Relaxed crystal structures

KEuPt2P2 (P-3m1), relaxed in r2SCAN:
{"group": "P-3m1", "cell": {"a": 4.035, "c": 9.519}, "sites": [["K", "1a", 0, 0, 0], ["Eu", "1b", 0, 0, 0.5], ["Pt", "2d", "1/3", "2/3", 0.2724], ["P", "2d", "1/3", "2/3", 0.7235]]}

LuY2P3 (P-3m1), relaxed in r2SCAN:
{"group": "P-3m1", "cell": {"a": 3.98, "c": 9.751}, "sites": [["Lu", "1a", 0, 0, 0], ["P", "1b", 0, 0, 0.5], ["Y", "2d", "1/3", "2/3", 0.3307], ["P", "2d", "1/3", "2/3", 0.8392]]}

Y2ScP3 (P-3m1), relaxed in r2SCAN:
{"group": "P-3m1", "cell": {"a": 3.937, "c": 9.625}, "sites": [["Sc", "1a", 0, 0, 0], ["P", "1b", 0, 0, 0.5], ["Y", "2d", "1/3", "2/3", 0.3271], ["P", "2d", "1/3", "2/3", 0.8465]]}

Y2ScP3 (P-3m1), relaxed in PBE:
{"group": "P-3m1", "cell": {"a": 3.929, "c": 9.606}, "sites": [["Sc", "1a", 0, 0, 0], ["P", "1b", 0, 0, 0.5], ["Y", "2d", "1/3", "2/3", 0.3272], ["P", "2d", "1/3", "2/3", 0.8466]]}

LuY2P3 (P-3m1), relaxed in PBE:
{"group": "P-3m1", "cell": {"a": 3.975, "c": 9.743}, "sites": [["Lu", "1a", 0, 0, 0], ["P", "1b", 0, 0, 0.5], ["Y", "2d", "1/3", "2/3", 0.331], ["P", "2d", "1/3", "2/3", 0.8387]]}
